Relaxed structures from a DFT study of Ta(HBr)N adsorbed on N-terminated ε-TaN(10-11)

They can include metastable forms and reference structures, such as a clean host or a free molecule. Learned potentials proposed many of the starting structures, and made any amorphous part.

A slab (BrHN49Ta49), relaxed in rev-vdW-DF2 with the first 56 atoms held:
100
Lattice="10.7408 0 0 0 10.4199 0 0 0 27.5" pbc="T T F"
N 3.712 1.023 6
N 9.083 3.628 6
N 3.712 6.233 6
N 9.083 8.838 6
Ta 5.541 0 6.553
Ta 0.17 2.605 6.553
Ta 5.541 5.21 6.553
Ta 0.17 7.815 6.553
Ta 2.224 0 6.961
N 7.594 0.559 6.961
Ta 7.594 2.605 6.961
N 2.224 3.164 6.961
Ta 2.224 5.21 6.961
N 7.594 5.769 6.961
Ta 7.594 7.815 6.961
N 2.224 8.374 6.961
Ta 9.648 0 7.369
Ta 4.277 2.605 7.369
Ta 9.648 5.21 7.369
Ta 4.277 7.815 7.369
N 0.735 1.023 7.922
N 6.106 3.628 7.922
N 0.735 6.233 7.922
N 6.106 8.838 7.922
N 5.292 1.023 8.447
N 10.662 3.628 8.447
N 5.292 6.233 8.447
N 10.662 8.838 8.447
Ta 7.12 0 9
Ta 1.75 2.605 9
Ta 7.12 5.21 9
Ta 1.75 7.815 9
Ta 3.803 0 9.408
N 9.174 0.559 9.408
Ta 9.174 2.605 9.408
N 3.803 3.164 9.408
Ta 3.803 5.21 9.408
N 9.174 5.769 9.408
Ta 9.174 7.815 9.408
N 3.803 8.374 9.408
Ta 0.486 0 9.816
Ta 5.857 2.605 9.816
Ta 0.486 5.21 9.816
Ta 5.857 7.815 9.816
N 2.315 1.023 10.369
N 7.685 3.628 10.369
N 2.315 6.233 10.369
N 7.685 8.838 10.369
N 6.872 1.023 10.894
N 1.501 3.628 10.894
N 6.872 6.233 10.894
N 1.501 8.838 10.894
Ta 8.7 0 11.447
Ta 3.33 2.605 11.447
Ta 8.7 5.21 11.447
Ta 3.33 7.815 11.447
N 5.377 3.166 11.837
N 5.391 8.375 11.847
N 0.012 0.557 11.853
Ta 0.011 2.6 11.861
Ta 5.386 5.209 11.861
N 0.021 5.748 11.871
Ta 0.031 7.788 11.85
Ta 5.396 10.414 11.861
Ta 7.443 2.578 12.253
Ta 2.084 5.22 12.289
Ta 7.453 7.817 12.264
Ta 2.061 10.416 12.269
N 3.883 1.013 12.784
N 9.253 3.626 12.808
N 3.901 6.247 12.811
N 9.296 8.826 12.787
N 8.449 0.993 13.346
N 8.415 6.202 13.342
N 3.054 8.826 13.343
N 3.02 3.602 13.362
Ta 4.891 2.61 13.858
Ta 10.355 5.199 13.948
Ta 4.993 7.86 13.917
Ta 10.359 10.407 13.93
N 6.933 3.153 14.229
N 1.634 0.567 14.34
Ta 1.452 2.578 14.272
Ta 6.876 5.218 14.287
N 1.652 5.799 14.338
Ta 1.512 7.803 14.274
N 7.044 8.417 14.312
Ta 6.913 10.414 14.28
Ta 3.74 0.026 14.595
Ta 9.111 7.843 14.596
Ta 9.02 2.595 14.697
Ta 3.791 5.218 14.671
N 5.436 6.296 15.118
N 10.717 3.55 15.174
N 0.016 8.777 15.165
N 5.411 1.013 15.316
N 4.842 3.746 15.699
Ta 6.381 2.581 16.147
Br 7.945 2.765 18.189
H 7.231 2.545 19.576

A slab (BrHN49Ta49), relaxed in rev-vdW-DF2 with the first 56 atoms held:
100
Lattice="10.7408 0 0 0 10.4199 0 0 0 27.5" pbc="T T F"
N 3.712 1.023 6
N 9.083 3.628 6
N 3.712 6.233 6
N 9.083 8.838 6
Ta 5.541 0 6.553
Ta 0.17 2.605 6.553
Ta 5.541 5.21 6.553
Ta 0.17 7.815 6.553
Ta 2.224 0 6.961
N 7.594 0.559 6.961
Ta 7.594 2.605 6.961
N 2.224 3.164 6.961
Ta 2.224 5.21 6.961
N 7.594 5.769 6.961
Ta 7.594 7.815 6.961
N 2.224 8.374 6.961
Ta 9.648 0 7.369
Ta 4.277 2.605 7.369
Ta 9.648 5.21 7.369
Ta 4.277 7.815 7.369
N 0.735 1.023 7.922
N 6.106 3.628 7.922
N 0.735 6.233 7.922
N 6.106 8.838 7.922
N 5.292 1.023 8.447
N 10.662 3.628 8.447
N 5.292 6.233 8.447
N 10.662 8.838 8.447
Ta 7.12 0 9
Ta 1.75 2.605 9
Ta 7.12 5.21 9
Ta 1.75 7.815 9
Ta 3.803 0 9.408
N 9.174 0.559 9.408
Ta 9.174 2.605 9.408
N 3.803 3.164 9.408
Ta 3.803 5.21 9.408
N 9.174 5.769 9.408
Ta 9.174 7.815 9.408
N 3.803 8.374 9.408
Ta 0.486 0 9.816
Ta 5.857 2.605 9.816
Ta 0.486 5.21 9.816
Ta 5.857 7.815 9.816
N 2.315 1.023 10.369
N 7.685 3.628 10.369
N 2.315 6.233 10.369
N 7.685 8.838 10.369
N 6.872 1.023 10.894
N 1.501 3.628 10.894
N 6.872 6.233 10.894
N 1.501 8.838 10.894
Ta 8.7 0 11.447
Ta 3.33 2.605 11.447
Ta 8.7 5.21 11.447
Ta 3.33 7.815 11.447
Ta 5.391 5.206 11.849
N 0.018 5.787 11.799
Ta 5.386 10.413 11.846
N 0.011 0.544 11.869
Ta 0.029 2.583 11.86
N 5.383 3.166 11.858
Ta 0.007 7.817 11.861
N 5.386 8.373 11.857
Ta 7.44 2.601 12.267
Ta 2.084 5.201 12.255
Ta 7.444 7.825 12.275
Ta 2.06 10.414 12.268
N 3.896 1.02 12.79
N 9.287 3.616 12.807
N 3.92 6.234 12.792
N 9.25 8.838 12.825
N 3.035 3.585 13.341
N 8.424 6.192 13.316
N 3.035 8.814 13.342
N 8.416 1.001 13.377
Ta 10.41 5.196 13.84
Ta 4.963 2.64 13.927
Ta 4.986 7.824 13.947
Ta 10.335 10.382 13.95
Ta 6.844 0.011 14.256
N 1.611 0.579 14.323
Ta 1.481 2.597 14.299
N 6.981 3.21 14.297
N 1.671 5.794 14.298
Ta 1.48 7.806 14.266
N 6.976 8.434 14.287
Ta 6.961 5.232 14.466
Ta 3.715 0.044 14.594
Ta 3.748 5.24 14.599
Ta 9.016 2.72 14.653
Ta 9.009 7.664 14.721
N 5.357 0.988 15.159
N 5.333 6.214 15.194
N 10.704 8.722 15.166
N 0.047 3.645 15.297
N 8.128 6.303 16.008
Ta 9.478 5.022 16.336
Br 1.177 4.963 17.739
H 1.036 5.974 18.778

A slab (BrHN49Ta49), relaxed in rev-vdW-DF2 with the first 56 atoms held:
100
Lattice="10.7408 0 0 0 10.4199 0 0 0 27.5" pbc="T T F"
N 3.712 1.023 6
N 9.083 3.628 6
N 3.712 6.233 6
N 9.083 8.838 6
Ta 5.541 0 6.553
Ta 0.17 2.605 6.553
Ta 5.541 5.21 6.553
Ta 0.17 7.815 6.553
Ta 2.224 0 6.961
N 7.594 0.559 6.961
Ta 7.594 2.605 6.961
N 2.224 3.164 6.961
Ta 2.224 5.21 6.961
N 7.594 5.769 6.961
Ta 7.594 7.815 6.961
N 2.224 8.374 6.961
Ta 9.648 0 7.369
Ta 4.277 2.605 7.369
Ta 9.648 5.21 7.369
Ta 4.277 7.815 7.369
N 0.735 1.023 7.922
N 6.106 3.628 7.922
N 0.735 6.233 7.922
N 6.106 8.838 7.922
N 5.292 1.023 8.447
N 10.662 3.628 8.447
N 5.292 6.233 8.447
N 10.662 8.838 8.447
Ta 7.12 0 9
Ta 1.75 2.605 9
Ta 7.12 5.21 9
Ta 1.75 7.815 9
Ta 3.803 0 9.408
N 9.174 0.559 9.408
Ta 9.174 2.605 9.408
N 3.803 3.164 9.408
Ta 3.803 5.21 9.408
N 9.174 5.769 9.408
Ta 9.174 7.815 9.408
N 3.803 8.374 9.408
Ta 0.486 0 9.816
Ta 5.857 2.605 9.816
Ta 0.486 5.21 9.816
Ta 5.857 7.815 9.816
N 2.315 1.023 10.369
N 7.685 3.628 10.369
N 2.315 6.233 10.369
N 7.685 8.838 10.369
N 6.872 1.023 10.894
N 1.501 3.628 10.894
N 6.872 6.233 10.894
N 1.501 8.838 10.894
Ta 8.7 0 11.447
Ta 3.33 2.605 11.447
Ta 8.7 5.21 11.447
Ta 3.33 7.815 11.447
N 0.02 0.56 11.848
N 0.007 5.771 11.837
Ta 0.025 2.599 11.861
N 5.382 3.162 11.853
Ta 5.381 5.205 11.861
Ta 0.016 7.814 11.861
N 5.391 8.353 11.871
Ta 5.401 10.393 11.85
Ta 2.083 0.002 12.264
Ta 7.431 2.601 12.269
Ta 2.072 5.183 12.253
Ta 7.454 7.824 12.289
N 3.926 1.011 12.787
N 9.254 3.618 12.784
N 3.883 6.231 12.808
N 9.271 8.852 12.811
N 8.424 1.011 13.343
N 3.079 3.598 13.346
N 3.045 8.807 13.342
N 8.391 6.207 13.362
Ta 10.363 0.046 13.917
Ta 4.989 2.592 13.93
Ta 10.262 5.215 13.858
Ta 4.985 7.804 13.948
N 1.563 5.758 14.229
N 1.673 0.602 14.312
Ta 1.542 2.599 14.28
N 7.004 3.172 14.34
Ta 6.822 5.183 14.272
Ta 1.506 7.823 14.287
N 7.022 8.404 14.338
Ta 6.882 10.407 14.274
Ta 3.74 0.028 14.596
Ta 9.11 2.631 14.595
Ta 3.649 5.2 14.697
Ta 9.162 7.822 14.671
N 0.065 8.901 15.118
N 5.387 0.962 15.165
N 5.346 6.155 15.174
N 0.041 3.618 15.316
N 10.213 6.351 15.699
Ta 1.011 5.186 16.147
Br 2.579 5.362 18.186
H 1.868 5.133 19.574

A slab (BrHN49Ta49), relaxed in rev-vdW-DF2 with the first 56 atoms held:
100
Lattice="10.7408 0 0 0 10.4199 0 0 0 27.5" pbc="T T F"
N 3.712 1.023 6
N 9.083 3.628 6
N 3.712 6.233 6
N 9.083 8.838 6
Ta 5.541 0 6.553
Ta 0.17 2.605 6.553
Ta 5.541 5.21 6.553
Ta 0.17 7.815 6.553
Ta 2.224 0 6.961
N 7.594 0.559 6.961
Ta 7.594 2.605 6.961
N 2.224 3.164 6.961
Ta 2.224 5.21 6.961
N 7.594 5.769 6.961
Ta 7.594 7.815 6.961
N 2.224 8.374 6.961
Ta 9.648 0 7.369
Ta 4.277 2.605 7.369
Ta 9.648 5.21 7.369
Ta 4.277 7.815 7.369
N 0.735 1.023 7.922
N 6.106 3.628 7.922
N 0.735 6.233 7.922
N 6.106 8.838 7.922
N 5.292 1.023 8.447
N 10.662 3.628 8.447
N 5.292 6.233 8.447
N 10.662 8.838 8.447
Ta 7.12 0 9
Ta 1.75 2.605 9
Ta 7.12 5.21 9
Ta 1.75 7.815 9
Ta 3.803 0 9.408
N 9.174 0.559 9.408
Ta 9.174 2.605 9.408
N 3.803 3.164 9.408
Ta 3.803 5.21 9.408
N 9.174 5.769 9.408
Ta 9.174 7.815 9.408
N 3.803 8.374 9.408
Ta 0.486 0 9.816
Ta 5.857 2.605 9.816
Ta 0.486 5.21 9.816
Ta 5.857 7.815 9.816
N 2.315 1.023 10.369
N 7.685 3.628 10.369
N 2.315 6.233 10.369
N 7.685 8.838 10.369
N 6.872 1.023 10.894
N 1.501 3.628 10.894
N 6.872 6.233 10.894
N 1.501 8.838 10.894
Ta 8.7 0 11.447
Ta 3.33 2.605 11.447
Ta 8.7 5.21 11.447
Ta 3.33 7.815 11.447
N 0.01 0.549 11.841
N 5.389 3.17 11.833
Ta 0.015 2.594 11.851
Ta 5.388 5.21 11.861
N 0.012 5.753 11.863
Ta 0.025 7.79 11.85
N 5.388 8.38 11.861
Ta 5.403 10.416 11.874
Ta 7.44 2.591 12.265
Ta 2.063 5.215 12.267
Ta 7.438 7.815 12.278
Ta 2.063 10.411 12.263
N 3.885 1.019 12.789
N 9.267 3.63 12.793
N 3.9 6.24 12.805
N 9.279 8.822 12.786
N 8.442 0.976 13.328
N 3.026 3.621 13.324
N 8.403 6.201 13.35
N 3.059 8.831 13.351
Ta 4.883 2.658 13.853
Ta 10.344 5.191 13.944
Ta 4.987 7.85 13.943
Ta 10.367 10.393 13.902
N 1.632 0.552 14.336
Ta 1.503 2.571 14.26
N 6.942 3.19 14.261
N 1.629 5.79 14.325
Ta 1.51 7.803 14.271
N 7.021 8.422 14.346
Ta 6.95 0.005 14.387
Ta 6.871 5.228 14.359
Ta 3.708 0.078 14.594
Ta 3.73 5.256 14.605
Ta 9.104 7.829 14.596
Ta 9.12 2.541 14.671
N 0.029 3.533 15.167
N 5.358 6.243 15.176
N 0.014 8.783 15.155
N 5.343 1.088 15.309
N 8.054 1.437 16.044
Ta 6.506 2.503 16.144
Br 6.602 4.348 17.966
H 6.338 3.775 19.391
